Relaxed crystal structures

K2RuN2 (I4/mmm), relaxed in PBE:
{"group": "I4/mmm", "cell": {"a": 3.92, "c": 14.37}, "sites": [["K", "4e", 0, 0, 0.3394], ["N", "4e", 0, 0, 0.1239], ["Ru", "2a", 0, 0, 0]]}

VRu2Si2 (C2/m), relaxed in PBE:
{"group": "C2/m", "cell": {"a": 15.003, "b": 3.026, "c": 6.109, "beta": 101.67}, "sites": [["V", "4i", 0.0002, 0, 0.2687], ["Ru", "4i", 0.3731, 0, 0.4354], ["Ru", "4i", 0.3773, 0, 0.9388], ["Si", "4i", 0.199, 0, 0.3468], ["Si", "4i", 0.1993, 0, 0.8527]]}
